Relaxed structures: R-3m CuAlO2(01-12) on F-43m SiC(110)

3 cells of CuAlO2(01-12) on 4 of SiC(110), with [01-1-1] along [1-10]; the film is strained by +4.6% and +2.3% in the plane and −2.1% along its normal. The learned potential PET-MAD placed the film on the substrate, for up to three pairs of terminations. DFT then relaxed up to 6 Å on each side of the interface, with the rest of the substrate held and the rest of the film rigid, and the same atoms of each slab alone.

The interface (24 Al, 48 C, 24 Cu, 48 O and 48 Si atoms), relaxed in r2SCAN+rVV10:
192
Lattice="6.1523 0 0 0 8.7007 0 0 0 50.4" pbc="T T F"
C 3.074 1.129 7.467
C 6.15 1.129 7.467
C 3.074 5.479 7.467
C 6.15 5.479 7.467
Si 1.534 1.952 7.704
Si 4.611 1.952 7.704
Si 1.534 6.303 7.704
Si 4.611 6.303 7.704
Si 3.075 0.003 8.935
Si 6.151 0.003 8.935
Si 3.075 4.353 8.935
Si 6.151 4.353 8.935
C 1.536 3.291 8.973
C 4.612 3.291 8.973
C 1.536 7.641 8.973
C 4.612 7.641 8.973
C 3.075 1.085 10.517
C 6.151 1.085 10.517
Si 1.537 2.173 10.544
Si 4.613 2.173 10.544
C 3.075 5.435 10.517
C 6.151 5.435 10.517
Si 1.537 6.523 10.544
Si 4.613 6.523 10.544
Si 3.075 0.003 12.058
Si 6.151 0.003 12.058
C 1.536 3.267 12.062
C 4.613 3.267 12.062
Si 3.075 4.353 12.058
Si 6.151 4.353 12.058
C 1.536 7.617 12.062
C 4.613 7.617 12.062
C 0 1.088 13.597
C 3.076 1.088 13.597
Si 1.538 2.175 13.597
Si 4.614 2.175 13.597
C 0 5.438 13.597
C 3.076 5.438 13.597
Si 1.538 6.526 13.597
Si 4.614 6.526 13.597
Si 0 0 15.135
Si 3.076 0 15.135
C 1.538 3.263 15.135
C 4.614 3.263 15.135
Si 0 4.35 15.135
Si 3.076 4.35 15.135
C 1.538 7.613 15.135
C 4.614 7.613 15.135
C 0 1.088 16.673
C 3.076 1.088 16.673
Si 1.538 2.175 16.673
Si 4.614 2.175 16.673
C 0 5.438 16.673
C 3.076 5.438 16.673
Si 1.538 6.526 16.673
Si 4.614 6.526 16.673
Si 0 0 18.211
Si 3.076 0 18.211
C 1.538 3.263 18.211
C 4.614 3.263 18.211
Si 0 4.35 18.211
Si 3.076 4.35 18.211
C 1.538 7.613 18.211
C 4.614 7.613 18.211
C 6.152 1.097 19.747
C 0 5.434 19.743
Si 4.61 6.527 19.743
C 3.075 1.087 19.758
Si 1.543 2.174 19.759
Si 4.607 2.174 19.752
C 3.074 5.433 19.753
Si 1.54 6.529 19.751
Si 0 0.015 21.276
Si 3.072 0.019 21.31
C 1.544 3.225 21.318
C 4.605 3.232 21.298
Si 0.003 4.306 21.253
Si 3.072 4.329 21.288
C 1.536 7.633 21.284
C 4.612 7.636 21.265
C 0.006 5.461 22.731
C 3.075 5.467 22.789
Si 1.539 6.515 22.798
Si 4.621 6.496 22.752
C 3.078 1.062 22.934
C 6.151 1.101 22.873
Si 4.597 2.178 22.902
Si 1.547 2.193 22.954
Si 6.115 4.259 24.122
Si 6.144 8.486 24.167
C 4.581 3.369 24.318
Si 3.052 4.411 24.325
C 4.646 7.474 24.322
Si 3.099 8.487 24.346
C 1.521 3.395 24.387
C 1.524 7.536 24.373
Cu 5.194 6.135 25.709
O 2.839 5.308 25.785
O 3.152 0.214 25.966
Cu 4.961 2.654 26.131
Al 1.664 6.826 26.324
Cu 5.056 0.086 26.433
Al 1.782 3.91 26.576
O 3.094 2.686 26.7
Al 1.982 1.302 26.802
O 0.49 5.451 26.812
O 0.71 8.495 26.899
O 0.579 2.524 27.02
O 2.088 6.909 28.194
O 1.96 4.118 28.446
O 2.089 1.1 28.588
Cu 3.912 6.936 28.721
Al 0.777 5.494 28.756
Al 0.884 8.373 28.796
Cu 3.931 1.122 28.941
Al 0.78 2.619 28.854
Cu 3.821 4.04 28.864
O 5.779 1.126 29.238
O 5.694 4.048 29.227
O 5.77 6.955 29.155
O 1.155 5.515 30.613
O 1.172 8.351 30.639
O 1.154 2.606 30.664
Al 6.104 1.143 31.085
Cu 3.028 2.592 31.084
Al 6.104 4.043 31.085
Cu 3.028 5.492 31.084
Al 6.104 6.943 31.085
Cu 3.028 8.392 31.084
O 4.905 2.605 31.571
O 4.905 5.505 31.571
O 4.905 8.405 31.571
O 0.437 1.134 32.908
O 0.437 4.035 32.908
O 0.437 6.935 32.908
Cu 2.314 1.141 33.392
Al 5.389 2.593 33.392
Cu 2.314 4.042 33.392
Al 5.389 5.493 33.392
Cu 2.314 6.942 33.392
Al 5.389 8.393 33.392
O 4.191 1.155 33.878
O 4.191 4.055 33.878
O 4.191 6.955 33.878
O 5.874 2.584 35.216
O 5.874 5.485 35.216
O 5.874 8.385 35.216
Al 4.675 1.143 35.7
Cu 1.599 2.592 35.699
Al 4.675 4.043 35.7
Cu 1.599 5.492 35.699
Al 4.675 6.943 35.7
Cu 1.599 8.392 35.699
O 3.476 2.605 36.186
O 3.476 5.505 36.186
O 3.476 8.405 36.186
O 5.16 1.134 37.523
O 5.16 4.035 37.523
O 5.16 6.935 37.523
Cu 0.884 1.141 38.007
Al 3.96 2.593 38.007
Cu 0.884 4.042 38.007
Al 3.96 5.493 38.007
Cu 0.884 6.942 38.007
Al 3.96 8.393 38.007
O 2.752 1.145 38.46
O 2.752 4.045 38.46
O 2.752 6.945 38.46
O 4.318 2.593 39.878
O 4.318 5.493 39.878
O 4.318 8.393 39.878
Al 3.11 1.144 40.307
Cu 0.018 2.59 40.264
Al 3.11 4.044 40.307
Cu 0.018 5.49 40.264
Al 3.11 6.944 40.307
Cu 0.018 8.39 40.264
O 1.882 2.594 40.659
O 1.882 5.494 40.659
O 1.882 8.394 40.659
O 3.376 1.143 42.238
O 3.376 4.043 42.238
O 3.376 6.943 42.238
Al 2.015 2.596 42.489
Al 2.015 5.496 42.489
Al 2.015 8.397 42.489
Cu 5.29 1.141 42.563
Cu 5.29 4.042 42.563
Cu 5.29 6.942 42.563
O 0.991 1.145 42.961
O 0.991 4.045 42.961
O 0.991 6.946 42.961

The strained slab of R-3m CuAlO2(01-12) alone (24 Al, 24 Cu and 48 O atoms), relaxed in r2SCAN+rVV10:
96
Lattice="6.1523 0 0 0 8.7007 0 0 0 30.24" pbc="T T F"
O 2.9 2.573 6.712
O 2.9 5.474 6.712
O 2.9 8.374 6.712
Cu 4.751 2.573 7.123
Cu 4.751 5.473 7.123
Cu 4.751 8.374 7.123
Al 1.881 1.123 7.188
Al 1.882 4.024 7.188
Al 1.882 6.924 7.188
O 0.517 2.574 7.435
O 0.517 5.474 7.435
O 0.516 8.374 7.435
O 2.02 1.124 9.009
O 2.02 4.024 9.009
O 2.02 6.924 9.009
Cu 3.884 1.124 9.412
Al 0.791 2.574 9.362
Cu 3.884 4.024 9.412
Al 0.791 5.475 9.361
Cu 3.884 6.924 9.412
Al 0.791 8.375 9.362
O 5.739 1.125 9.791
O 5.739 4.026 9.791
O 5.739 6.926 9.791
O 1.155 2.573 11.207
O 1.155 5.473 11.207
O 1.155 8.374 11.207
Al 6.099 1.125 11.658
Cu 3.023 2.574 11.657
Al 6.099 4.026 11.658
Cu 3.023 5.474 11.657
Al 6.099 6.926 11.658
Cu 3.023 8.374 11.657
O 4.9 2.587 12.144
O 4.9 5.487 12.144
O 4.9 8.388 12.144
O 0.431 1.117 13.482
O 0.431 4.017 13.482
O 0.431 6.917 13.482
Cu 2.308 1.124 13.965
Al 5.384 2.575 13.966
Cu 2.308 4.024 13.965
Al 5.384 5.476 13.966
Cu 2.308 6.924 13.965
Al 5.384 8.376 13.966
O 4.186 1.137 14.452
O 4.186 4.037 14.452
O 4.186 6.938 14.452
O 5.869 2.567 15.789
O 5.869 5.467 15.789
O 5.869 8.367 15.789
Al 4.67 1.125 16.273
Cu 1.594 2.574 16.272
Al 4.67 4.026 16.273
Cu 1.594 5.474 16.272
Al 4.67 6.926 16.273
Cu 1.594 8.374 16.272
O 3.471 2.587 16.759
O 3.471 5.487 16.759
O 3.471 8.388 16.759
O 5.155 1.117 18.096
O 5.155 4.017 18.096
O 5.155 6.917 18.096
Cu 0.879 1.124 18.58
Al 3.955 2.575 18.581
Cu 0.879 4.024 18.58
Al 3.955 5.476 18.581
Cu 0.879 6.924 18.58
Al 3.955 8.376 18.581
O 2.746 1.127 19.033
O 2.746 4.027 19.033
O 2.746 6.928 19.033
O 4.313 2.575 20.451
O 4.313 5.475 20.451
O 4.313 8.376 20.451
Cu 0.013 2.573 20.837
Cu 0.013 5.473 20.837
Cu 0.013 8.373 20.837
Al 3.105 1.126 20.88
Al 3.105 4.026 20.88
Al 3.105 6.927 20.88
O 1.877 2.576 21.232
O 1.877 5.476 21.232
O 1.877 8.376 21.232
O 3.371 1.125 22.812
O 3.371 4.025 22.812
O 3.371 6.926 22.812
Cu 5.285 1.124 23.137
Al 2.01 2.579 23.062
Cu 5.285 4.024 23.137
Al 2.01 5.479 23.062
Cu 5.285 6.924 23.137
Al 2.01 8.379 23.062
O 0.986 1.128 23.534
O 0.986 4.028 23.534
O 0.986 6.928 23.534
